Relaxed structures: I4/mcm W5Si3(101) on P6/mmm ScB2(0001)

2 cells of W5Si3(101) on 12 of ScB2(0001), with [010] along [1-210]; the film is strained by +0.9% and −1.7% in the plane and +0.5% along its normal. The learned potential PET-MAD placed the film on the substrate, for up to three pairs of terminations. DFT then relaxed up to 6 Å on each side of the interface, with the rest of the substrate held and the rest of the film rigid, and the same atoms of each slab alone.

The strained slab of I4/mcm W5Si3(101) alone (36 Si and 60 W atoms), relaxed in r2SCAN+rVV10:
96
Lattice="-4.7149 -8.1665 0 9.4299 -5.4444 0 0 0 25.6" pbc="T T F"
Si -1.168 -9.256 6.617
Si 5.904 -7.894 6.617
Si 5.906 -11.546 6.813
Si 3.549 -4.74 6.813
W 1.313 -8.882 6.91
W -1.044 -2.076 6.91
W 4.209 -9.672 7.109
W 1.852 -2.867 7.109
Si 2.34 -11.336 7.169
Si -0.018 -4.531 7.169
W -1.048 -6.824 7.268
W 6.025 -5.462 7.268
W -3.342 -8.512 7.835
W 3.73 -7.151 7.835
W -2.343 -4.19 8.24
W 4.73 -2.829 8.24
Si 1.254 -6.863 8.314
Si 8.326 -5.502 8.314
W 4.487 -11.469 9.088
W 2.233 -9.311 9.101
W 2.13 -4.664 9.088
W -0.125 -2.506 9.101
Si -2.487 -6.573 9.181
Si 4.585 -5.212 9.181
W -0.589 -8.458 9.287
W 6.483 -7.097 9.287
Si 4.867 -8.982 9.511
Si 2.51 -2.176 9.511
W -0.275 -5.418 9.874
W 6.798 -4.056 9.874
W -3.53 -8.439 10.601
W 3.543 -7.077 10.601
Si 0.743 -10.294 10.947
Si -1.615 -3.488 10.947
W 6.189 -10.755 11.231
W 3.832 -3.949 11.231
W 3.267 -9.907 11.332
Si -1.426 -7.176 11.344
Si 5.646 -5.815 11.344
W 0.909 -3.101 11.332
W 1.086 -7.84 11.454
W 8.158 -6.478 11.454
Si 4.226 -12.293 11.705
Si 1.868 -5.488 11.705
W -1.431 -9.621 12.109
W 5.641 -8.26 12.109
W -0.459 -5.307 12.781
W 6.613 -3.946 12.781
Si 3.313 -8.087 13.176
Si 0.956 -1.282 13.176
W -2.956 -7.112 13.426
W 4.116 -5.751 13.426
W 4.26 -10.471 13.543
Si -0.452 -7.747 13.545
Si 6.621 -6.386 13.545
W 1.902 -3.666 13.543
W 1.351 -9.604 13.664
W -1.006 -2.799 13.664
Si -2.647 -4.659 13.882
Si 4.426 -3.297 13.882
W 1.66 -6.524 14.298
W 8.732 -5.163 14.298
W -1.584 -9.544 14.953
W 5.488 -8.183 14.953
Si 2.701 -11.415 15.36
Si 0.344 -4.609 15.36
W -1.289 -6.455 15.576
W 5.783 -5.094 15.576
Si 0.536 -8.316 15.717
Si 7.608 -6.955 15.717
W 5.264 -11.03 15.784
W 2.907 -4.224 15.784
W 3.009 -8.973 15.881
W 0.651 -2.168 15.881
Si -3.251 -7.981 16.012
Si 3.822 -6.62 16.012
W 0.489 -10.757 16.472
W -1.869 -3.951 16.472
W 1.482 -6.401 17.116
W 8.554 -5.04 17.116
W -1.066 -8.333 17.628
W 6.006 -6.972 17.628
Si 5.195 -9.37 17.787
Si 2.838 -2.564 17.787
W 3.078 -10.7 17.905
W 0.72 -3.894 17.905
W -3.102 -6.258 18.005
W 3.97 -4.897 18.005
Si 1.43 -8.725 18.146
Si -0.927 -1.92 18.146
W 3.587 -7.523 18.397
W 1.23 -0.718 18.397
Si -0.617 -6 18.491
Si 6.456 -4.638 18.491
W 0.378 -10.772 18.948
W -1.979 -3.967 18.948
